Relaxed surfaces of PtRu2Ga4 (I4/mmm)

Miller indices refer to the conventional cell with roughly a = 3.1 Å, c = 20.8 Å. A slab's termination, or an adsorbate's site, needn't be the most stable one. Unless it was free, the lattice is the bulk crystal's, which may come from another functional.

A (001) slab (4 Ga, 1 Pt and 2 Ru atoms), relaxed in RPBE:
7
Lattice="3.1798 0 0 0 3.1798 0 0 0 23.1166" pbc="T T F"
Ga 0 0 7.244
Ru 1.59 1.59 8.53
Ga 0 0 10.008
Pt 1.59 1.59 11.558
Ga 0 0 13.109
Ru 1.59 1.59 14.586
Ga 0 0 15.873

A (001) slab with CO added as an adsorbate (1 C, 16 Ga, 1 O, 4 Pt and 8 Ru atoms), relaxed in RPBE with the first 16 atoms held:
30
Lattice="6.3597 0 0 0 6.3597 0 0 0 23.1166" pbc="T T F"
Ga 0 0 5.994
Ga 3.18 0 5.994
Ga 0 3.18 5.994
Ga 3.18 3.18 5.994
Ru 1.59 1.59 7.28
Ru 4.77 1.59 7.28
Ru 1.59 4.77 7.28
Ru 4.77 4.77 7.28
Ga 0 0 8.758
Ga 3.18 0 8.758
Ga 0 3.18 8.758
Ga 3.18 3.18 8.758
Pt 1.59 1.59 10.308
Pt 4.77 1.59 10.308
Pt 1.59 4.77 10.308
Pt 4.77 4.77 10.308
Ga 0.053 0.057 11.886
Ga 3.121 0.056 11.886
Ga 0.052 3.126 11.885
Ga 3.121 3.124 11.887
Ru 4.766 1.591 13.275
Ru 1.586 4.771 13.275
Ru 4.767 4.771 13.309
Ga 3.288 3.292 14.697
Ga 6.247 3.29 14.694
Ga 3.287 6.251 14.696
Ga 6.248 6.253 14.694
Ru 1.589 1.592 15.08
C 1.588 1.592 16.934
O 1.586 1.591 18.103

A (001) slab (16 Ga, 4 Pt and 8 Ru atoms), relaxed in RPBE with the first 16 atoms held:
28
Lattice="6.3597 0 0 0 6.3597 0 0 0 23.1166" pbc="T T F"
Ga 0 0 5.994
Ga 3.18 0 5.994
Ga 0 3.18 5.994
Ga 3.18 3.18 5.994
Ru 1.59 1.59 7.28
Ru 4.77 1.59 7.28
Ru 1.59 4.77 7.28
Ru 4.77 4.77 7.28
Ga 0 0 8.758
Ga 3.18 0 8.758
Ga 0 3.18 8.758
Ga 3.18 3.18 8.758
Pt 1.59 1.59 10.308
Pt 4.77 1.59 10.308
Pt 1.59 4.77 10.308
Pt 4.77 4.77 10.308
Ga 0 0 11.856
Ga 3.18 0 11.856
Ga 0 3.18 11.856
Ga 3.18 3.18 11.856
Ru 1.59 1.59 13.338
Ru 4.769 1.59 13.338
Ru 1.59 4.77 13.338
Ru 4.77 4.77 13.338
Ga 0 0 14.621
Ga 3.179 0 14.621
Ga 0 3.18 14.621
Ga 3.179 3.18 14.621
